Relaxed structures: P4/mmm MnIr(101) on P-31c Ti3O(10-10)

2 cells of MnIr(101) on 1 of Ti3O(10-10), with [1-1-1] along [1-210]; the film is strained by +2.1% and −3.6% in the plane and +0.8% along its normal. The learned potential PET-MAD placed the film on the substrate, for up to three pairs of terminations. DFT then relaxed up to 6 Å on each side of the interface, with the rest of the substrate held and the rest of the film rigid, and the same atoms of each slab alone.

The interface (24 Ir, 24 Mn, 12 O and 36 Ti atoms), relaxed in r2SCAN+rVV10:
96
Lattice="5.127 0 0 0 9.4619 0 0 0 38.4" pbc="T T F"
Ti 4.117 1.183 6.826
O 2.562 2.365 6.801
Ti 1.005 3.546 6.827
Ti 4.152 5.914 6.808
Ti 0.978 8.275 6.809
Ti 1.638 1.082 8.128
Ti 3.479 3.647 8.133
O 5.125 7.1 8.148
O 5.123 2.365 8.167
Ti 1.684 5.843 8.24
Ti 3.442 8.351 8.248
Ti 4.291 1.13 9.688
Ti 0.834 3.602 9.686
Ti 4.261 5.863 9.67
O 2.563 7.095 9.699
Ti 0.864 8.326 9.67
O 0 2.367 11.148
Ti 1.699 1.105 11.164
Ti 3.43 3.625 11.167
Ti 1.742 5.838 11.158
Ti 3.386 8.357 11.157
Ti 4.261 1.109 12.591
O 2.564 2.365 12.616
Ti 0.866 3.622 12.591
Ti 4.261 5.84 12.642
O 2.564 7.096 12.616
Ti 0.866 8.353 12.642
Ti 1.733 1.117 14.085
Ti 3.394 3.616 14.086
Ti 1.695 5.841 14.08
O 5.126 7.096 14.097
Ti 3.432 8.353 14.079
Ti 4.257 1.131 15.612
O 2.562 2.368 15.554
Ti 0.865 3.602 15.607
Ti 4.297 5.863 15.568
Ti 0.83 8.331 15.563
Ti 1.651 1.109 16.957
Ti 3.46 3.627 16.966
O 5.119 2.367 17.134
Ti 1.675 5.793 17.121
O 5.124 7.097 17.087
Ti 3.454 8.408 17.117
O 2.57 7.098 18.344
Ti 4.23 5.97 18.545
Ti 0.937 8.256 18.515
Ti 3.933 1.352 18.608
Ti 1.152 3.396 18.586
Ir 2.459 2.353 20.502
Ir 1.119 4.75 20.582
Mn 2.491 7.075 20.628
Ir 5.066 7.104 20.65
Ir 3.79 9.399 20.568
Mn 1.212 0.097 20.697
Mn 3.696 4.622 20.701
Mn 5.032 2.365 20.787
Mn 3.677 1.469 22.826
Mn 2.388 3.845 22.826
Ir 3.67 6.212 22.841
Ir 2.386 8.591 22.824
Ir 1.134 1.505 22.877
Ir 4.971 3.866 22.878
Mn 1.109 6.235 22.862
Mn 4.953 8.598 22.856
Mn 2.32 0.608 25.033
Ir 4.88 0.616 25.046
Mn 1.029 2.983 25.048
Ir 3.592 2.979 25.037
Ir 2.307 5.342 25.038
Mn 4.867 5.359 25.036
Ir 1.028 7.713 25.046
Mn 3.588 7.712 25.023
Ir 2.201 2.095 27.213
Mn 4.765 2.095 27.213
Ir 0.92 4.461 27.213
Mn 3.483 4.461 27.213
Mn 2.201 6.827 27.213
Ir 4.765 6.827 27.213
Mn 0.92 9.192 27.213
Ir 3.483 9.192 27.213
Ir 0.798 1.232 29.405
Mn 3.361 1.232 29.405
Mn 2.079 3.598 29.405
Ir 4.643 3.598 29.405
Mn 0.798 5.963 29.405
Ir 3.361 5.963 29.405
Ir 2.079 8.328 29.405
Mn 4.643 8.328 29.405
Mn 1.957 0.368 31.597
Ir 4.521 0.368 31.597
Mn 0.676 2.734 31.597
Ir 3.239 2.734 31.597
Ir 1.957 5.099 31.597
Mn 4.521 5.099 31.597
Ir 0.676 7.465 31.597
Mn 3.239 7.465 31.597

The strained slab of P4/mmm MnIr(101) alone (24 Ir and 24 Mn atoms), relaxed in r2SCAN+rVV10:
48
Lattice="5.127 0 0 0 9.4619 0 0 0 24" pbc="T T F"
Mn 1.155 0.05 6.505
Mn 5 2.415 6.505
Mn 3.719 4.781 6.505
Mn 2.437 7.146 6.504
Ir 3.727 0.053 6.628
Ir 2.445 2.419 6.628
Ir 1.163 4.784 6.628
Ir 5.009 7.15 6.628
Mn 3.65 1.549 8.742
Mn 2.368 3.915 8.742
Mn 1.087 6.28 8.742
Mn 4.932 8.646 8.742
Ir 1.083 1.545 8.754
Ir 4.928 3.91 8.754
Ir 3.646 6.276 8.754
Ir 2.365 8.641 8.754
Mn 2.259 0.662 10.922
Ir 4.823 0.661 10.923
Mn 0.978 3.027 10.922
Ir 3.541 3.026 10.923
Ir 2.26 5.392 10.923
Mn 4.823 5.393 10.922
Ir 0.978 7.757 10.923
Mn 3.541 7.758 10.922
Ir 2.146 2.137 13.096
Mn 4.709 2.137 13.096
Ir 0.864 4.503 13.096
Mn 3.428 4.503 13.096
Mn 2.146 6.868 13.096
Ir 4.709 6.868 13.096
Mn 0.864 9.234 13.096
Ir 3.428 9.234 13.096
Ir 0.742 1.274 15.288
Mn 3.306 1.274 15.288
Mn 2.024 3.639 15.288
Ir 4.587 3.639 15.288
Mn 0.742 6.005 15.288
Ir 3.306 6.005 15.288
Ir 2.024 8.37 15.288
Mn 4.587 8.37 15.288
Mn 1.902 0.41 17.48
Ir 4.465 0.41 17.48
Mn 0.62 2.776 17.48
Ir 3.184 2.776 17.48
Ir 1.902 5.141 17.48
Mn 4.465 5.141 17.48
Ir 0.62 7.507 17.48
Mn 3.184 7.507 17.48
